Relaxed structures: InAs0.875Sb0.125/AlSb on InAs0.875Sb0.125(110)

Each layer is strained to the substrate's lattice, and an alloy is one quasirandom cell.

Bulk InAs0.875Sb0.125, strained in its (110) plane (14 As, 16 In and 2 Sb atoms), relaxed in r2SCAN+rVV10:
32
Lattice="8.6847 0 0 0 12.282 0 0 0 8.6888" pbc="T T T"
In 0.006 0 1.092
As 2.157 4.633 1.105
As 6.529 4.631 1.104
In 0.013 6.141 1.099
In 4.33 6.119 1.086
As 2.154 10.719 1.101
As 6.535 10.72 1.104
In 4.342 12.198 1.172
As 0.015 1.563 3.241
As 4.328 1.566 3.232
In 2.167 3.095 3.244
As 0.019 7.648 3.244
As 4.323 7.647 3.244
In 6.524 9.105 3.174
In 6.519 3.074 3.258
In 2.157 9.187 3.255
In 4.246 0 5.334
In 0.086 0.085 5.43
As 2.157 4.635 5.411
As 6.529 4.633 5.412
In 4.343 6.141 5.431
In 0 6.163 5.418
As 2.145 10.715 5.416
Sb 6.529 10.723 5.419
As 0.018 1.561 7.624
Sb 4.331 1.558 7.619
In 2.087 3.177 7.614
In 6.603 3.153 7.601
As 4.323 7.648 7.618
As 0.018 7.651 7.618
In 2.171 9.208 7.608
In 6.512 9.129 7.693

Bulk AlSb, strained in its (110) plane (AlSb), relaxed in r2SCAN+rVV10:
{"group": "Imm2", "cell": {"a": 4.342, "b": 4.371, "c": 6.141}, "sites": [["Al", "2a", 0, 0, 0.0004], ["Sb", "2b", 0, 0.5, 0.2496]]}

A superlattice of the two layers (32 Al, 28 As, 32 In and 36 Sb atoms), relaxed in r2SCAN:
128
Lattice="8.6847 0 0 0 12.282 0 0 0 34.8621" pbc="T T T"
As 2.176 4.498 1.02
As 6.513 10.656 1.013
As 6.51 4.496 1.059
In 0.007 6.008 1.068
In 4.336 6.025 1.09
As 2.173 10.654 1.057
In 0.003 12.184 1.119
In 4.341 12.189 1.078
In 6.519 8.998 3.075
As 4.324 1.464 3.207
In 2.169 3 3.204
In 6.517 2.964 3.237
As 0.02 7.534 3.206
As 4.322 7.537 3.248
In 2.163 9.084 3.198
As 0.019 1.462 3.259
Sb 6.534 10.601 5.348
In 4.245 12.162 5.299
As 2.154 4.539 5.376
As 6.532 4.534 5.384
In 4.345 6.04 5.438
In 8.683 6.076 5.405
As 2.14 10.599 5.377
In 0.084 12.258 5.437
Sb 4.332 1.442 7.59
As 0.018 1.456 7.625
In 6.602 3.047 7.571
In 2.091 3.071 7.578
As 0.016 7.549 7.612
As 4.325 7.546 7.62
In 2.172 9.104 7.579
In 6.511 9.034 7.65
As 2.158 4.525 9.766
As 6.527 4.522 9.765
In 0.011 6.036 9.786
In 4.331 6.016 9.779
As 2.155 10.616 9.762
As 6.533 10.616 9.763
In 0.006 12.178 9.784
In 4.341 12.1 9.855
In 6.524 9.009 11.843
As 0.014 1.451 11.94
As 4.328 1.453 11.933
In 2.167 2.986 11.906
In 6.518 2.966 11.917
As 0.017 7.544 11.939
As 4.325 7.543 11.941
In 2.158 9.083 11.912
As 2.157 4.533 14.068
As 6.529 4.53 14.063
In 4.343 6.035 14.133
In 0 6.059 14.123
As 2.145 10.611 14.072
Sb 6.526 10.612 14.103
In 4.244 12.182 14.056
In 0.083 12.256 14.138
In 6.602 3.062 16.248
As 0.024 1.475 16.328
In 2.09 3.106 16.283
As 4.318 7.547 16.331
As 0.023 7.55 16.339
In 2.172 9.12 16.264
Sb 4.326 1.468 16.351
In 6.511 9.027 16.388
Al 0.004 0.127 18.394
Al 0.007 6.28 18.443
Al 4.335 6.25 18.415
Al 4.342 0.021 18.547
Sb 6.528 4.742 18.509
Sb 2.144 10.823 18.518
Sb 2.156 4.743 18.555
Sb 6.544 10.826 18.556
Sb 8.681 1.625 20.622
Sb 4.346 7.779 20.626
Sb 4.347 1.63 20.676
Al 2.167 3.164 20.693
Al 6.518 3.18 20.672
Sb 8.681 7.77 20.665
Al 2.162 9.306 20.702
Al 6.523 9.315 20.732
Al 0 0.108 22.829
Al 0.001 6.232 22.843
Al 4.342 6.247 22.822
Al 4.343 0.112 22.868
Sb 2.175 4.698 22.872
Sb 6.51 4.698 22.865
Sb 2.173 10.851 22.873
Sb 6.512 10.854 22.896
Sb 0.001 1.635 25.023
Sb 4.342 1.637 25.05
Sb 0.001 7.77 25.027
Sb 4.342 7.771 25.02
Al 2.171 3.176 25.061
Al 6.514 3.176 25.057
Al 2.17 9.315 25.055
Al 6.515 9.311 25.065
Al 0.001 0.105 27.212
Al 4.342 0.101 27.223
Sb 2.171 4.706 27.244
Sb 6.514 4.705 27.244
Al 0.001 6.246 27.215
Al 4.342 6.246 27.21
Sb 2.17 10.842 27.245
Sb 6.515 10.844 27.245
Sb 0.001 1.638 29.397
Sb 4.342 1.64 29.396
Al 2.171 3.18 29.435
Al 6.514 3.18 29.44
Sb 0.001 7.774 29.396
Sb 4.342 7.774 29.396
Al 2.17 9.316 29.439
Al 6.514 9.312 29.428
Al 0 0.104 31.576
Al 4.342 0.101 31.564
Sb 2.171 4.702 31.632
Sb 6.514 4.703 31.641
Al 0.001 6.247 31.577
Al 4.342 6.248 31.581
Sb 2.171 10.841 31.637
Sb 6.514 10.844 31.611
Sb 4.346 1.64 33.725
Sb 8.683 7.788 33.743
Sb 8.681 1.635 33.752
Al 2.171 3.164 33.829
Sb 4.345 7.79 33.751
Al 6.515 9.331 33.816
Al 6.514 3.178 33.85
Al 2.17 9.324 33.852
